Relaxed structures: Im-3m Li(100) on Im-3m Na(100)

13 cells of Li(100) on 9 of Na(100), with [032] along [001]; the film is strained by +0.2% and +0.2% in the plane and −0.2% along its normal. The learned potential PET-MAD placed the film on the substrate, for up to three pairs of terminations. DFT then relaxed up to 6 Å on each side of the interface, with the rest of the substrate held and the rest of the film rigid, and the same atoms of each slab alone.

The interface (Li91Na54), relaxed in r2SCAN+rVV10:
145
Lattice="12.5501 0 0 0 12.5501 0 0 0 35.84" pbc="T T F"
Na 2.096 2.096 6.565
Na 6.28 2.096 6.565
Na 10.463 2.096 6.565
Na 2.096 6.28 6.565
Na 6.28 6.28 6.565
Na 10.463 6.28 6.565
Na 2.096 10.463 6.565
Na 6.28 10.463 6.565
Na 10.463 10.463 6.565
Na 0.002 0.002 8.721
Na 4.185 0.002 8.721
Na 8.368 0.002 8.721
Na 0.002 4.185 8.721
Na 4.185 4.185 8.721
Na 8.368 4.185 8.721
Na 0.002 8.368 8.721
Na 4.185 8.368 8.721
Na 8.368 8.368 8.721
Na 2.094 2.092 10.79
Na 6.277 2.092 10.79
Na 10.46 2.092 10.79
Na 2.094 6.276 10.79
Na 6.277 6.276 10.79
Na 10.46 6.276 10.79
Na 2.094 10.459 10.79
Na 6.277 10.459 10.79
Na 10.46 10.459 10.79
Na 8.301 0.098 12.671
Na 8.416 8.249 12.692
Na 8.356 4.208 12.753
Na 4.059 0.114 12.95
Na 0.233 0.118 12.979
Na 0.114 8.248 12.959
Na 3.98 8.187 12.993
Na 0.229 4.195 13.059
Na 3.992 4.205 13.054
Na 6.274 10.42 14.345
Na 10.416 10.5 14.357
Na 10.375 2.082 14.639
Na 6.441 6.313 14.839
Na 6.35 2.189 14.896
Na 10.37 6.182 14.976
Na 2.099 10.421 15.263
Na 2.473 1.709 15.933
Na 1.74 6.502 15.881
Na 8.17 8.762 16.602
Na 8.599 12.456 16.557
Na 12.334 3.66 16.847
Na 4.389 4.535 16.808
Na 12.177 12.265 16.904
Na 4.501 8.573 16.957
Na 11.65 8.685 16.966
Na 5.186 12.15 17.01
Na 8.441 4.106 17.099
Li 5.236 2.238 18.787
Li 11.766 6.015 18.819
Li 1.462 8.787 18.845
Li 2.758 11.714 18.782
Li 10.139 2.284 18.872
Li 6.622 5.736 18.891
Li 2.128 4.085 19.034
Li 10.274 10.783 18.997
Li 6.425 9.9 19.087
Li 0.493 1.369 19.233
Li 3.784 6.739 19.24
Li 9.015 7.773 19.276
Li 7.794 0.184 19.397
Li 7.484 2.828 20.612
Li 9.392 5.197 20.55
Li 0.489 11.198 20.591
Li 2.897 1.648 20.715
Li 11.455 8.442 20.715
Li 3.714 9.418 20.659
Li 5.298 12.229 20.713
Li 12.177 3.649 20.785
Li 4.624 4.447 20.828
Li 1.438 6.437 20.856
Li 10.429 0.485 20.986
Li 6.398 7.599 20.974
Li 8.433 10.256 21.126
Li 0.324 1.161 22.447
Li 7.848 0.264 22.48
Li 5.153 2.084 22.522
Li 9.841 3.004 22.518
Li 2.131 4.006 22.457
Li 7.008 5.071 22.49
Li 11.66 5.992 22.515
Li 3.984 6.921 22.482
Li 8.979 7.747 22.464
Li 1.264 8.911 22.473
Li 2.956 11.741 22.452
Li 5.93 9.945 22.592
Li 10.889 10.707 22.616
Li 10.342 0.656 24.271
Li 2.619 1.622 24.271
Li 7.446 2.587 24.271
Li 12.273 3.553 24.271
Li 4.55 4.518 24.271
Li 9.377 5.483 24.271
Li 1.654 6.449 24.271
Li 6.481 7.414 24.271
Li 11.307 8.38 24.271
Li 3.584 9.345 24.271
Li 8.411 10.31 24.271
Li 0.688 11.276 24.271
Li 5.515 12.241 24.271
Li 7.927 0.175 25.953
Li 0.204 1.141 25.953
Li 5.031 2.106 25.953
Li 9.858 3.072 25.953
Li 2.135 4.037 25.953
Li 6.961 5.002 25.953
Li 11.788 5.968 25.953
Li 4.065 6.933 25.953
Li 8.892 7.899 25.953
Li 1.169 8.864 25.953
Li 5.996 9.829 25.953
Li 10.823 10.795 25.953
Li 3.1 11.76 25.953
Li 10.34 0.662 27.623
Li 2.617 1.628 27.623
Li 7.444 2.593 27.623
Li 12.271 3.559 27.623
Li 4.548 4.524 27.623
Li 9.375 5.489 27.623
Li 1.652 6.455 27.623
Li 6.479 7.42 27.623
Li 11.306 8.385 27.623
Li 3.583 9.351 27.623
Li 8.41 10.316 27.623
Li 0.686 11.282 27.623
Li 5.513 12.247 27.623
Li 7.924 0.181 29.469
Li 0.201 1.146 29.469
Li 5.028 2.112 29.469
Li 9.855 3.077 29.469
Li 2.132 4.043 29.469
Li 6.959 5.008 29.469
Li 11.786 5.973 29.469
Li 4.063 6.939 29.469
Li 8.89 7.904 29.469
Li 1.167 8.869 29.469
Li 5.994 9.835 29.469
Li 10.82 10.8 29.469
Li 3.097 11.766 29.469

The strained slab of Im-3m Li(100) alone (Li91), relaxed in r2SCAN+rVV10:
91
Lattice="12.5501 0 0 0 12.5501 0 0 0 24" pbc="T T F"
Li 7.931 0.175 6.801
Li 0.208 1.14 6.801
Li 5.035 2.106 6.801
Li 9.862 3.071 6.801
Li 2.139 4.037 6.801
Li 6.966 5.002 6.801
Li 11.793 5.967 6.801
Li 4.07 6.933 6.801
Li 8.897 7.898 6.801
Li 1.173 8.864 6.801
Li 6 9.829 6.801
Li 10.827 10.794 6.801
Li 3.104 11.76 6.801
Li 10.347 0.656 8.648
Li 2.624 1.622 8.648
Li 7.451 2.587 8.648
Li 12.278 3.552 8.648
Li 4.555 4.518 8.648
Li 9.382 5.483 8.648
Li 1.659 6.449 8.648
Li 6.485 7.414 8.648
Li 11.312 8.379 8.648
Li 3.589 9.345 8.648
Li 8.416 10.31 8.648
Li 0.693 11.275 8.648
Li 5.52 12.241 8.648
Li 7.934 0.17 10.319
Li 0.211 1.135 10.319
Li 5.038 2.101 10.319
Li 9.865 3.066 10.319
Li 2.142 4.032 10.319
Li 6.969 4.997 10.319
Li 11.796 5.962 10.319
Li 4.073 6.928 10.319
Li 8.9 7.893 10.319
Li 1.177 8.859 10.319
Li 6.004 9.824 10.319
Li 10.831 10.789 10.319
Li 3.107 11.755 10.319
Li 10.349 0.651 12.001
Li 2.626 1.616 12.001
Li 7.453 2.581 12.001
Li 12.28 3.547 12.001
Li 4.557 4.512 12.001
Li 9.384 5.478 12.001
Li 1.661 6.443 12.001
Li 6.487 7.408 12.001
Li 11.314 8.374 12.001
Li 3.591 9.339 12.001
Li 8.418 10.305 12.001
Li 0.695 11.27 12.001
Li 5.522 12.235 12.001
Li 7.934 0.17 13.682
Li 0.211 1.135 13.682
Li 5.037 2.101 13.682
Li 9.864 3.066 13.682
Li 2.141 4.031 13.682
Li 6.968 4.997 13.682
Li 11.795 5.962 13.682
Li 4.072 6.928 13.682
Li 8.899 7.893 13.682
Li 1.176 8.858 13.682
Li 6.003 9.824 13.682
Li 10.83 10.789 13.682
Li 3.107 11.755 13.682
Li 10.347 0.657 15.353
Li 2.624 1.622 15.353
Li 7.451 2.587 15.353
Li 12.278 3.553 15.353
Li 4.555 4.518 15.353
Li 9.382 5.484 15.353
Li 1.659 6.449 15.353
Li 6.486 7.414 15.353
Li 11.313 8.38 15.353
Li 3.59 9.345 15.353
Li 8.416 10.31 15.353
Li 0.693 11.276 15.353
Li 5.52 12.241 15.353
Li 7.931 0.175 17.199
Li 0.208 1.141 17.199
Li 5.035 2.106 17.199
Li 9.862 3.071 17.199
Li 2.139 4.037 17.199
Li 6.966 5.002 17.199
Li 11.793 5.968 17.199
Li 4.07 6.933 17.199
Li 8.897 7.898 17.199
Li 1.173 8.864 17.199
Li 6 9.829 17.199
Li 10.827 10.794 17.199
Li 3.104 11.76 17.199
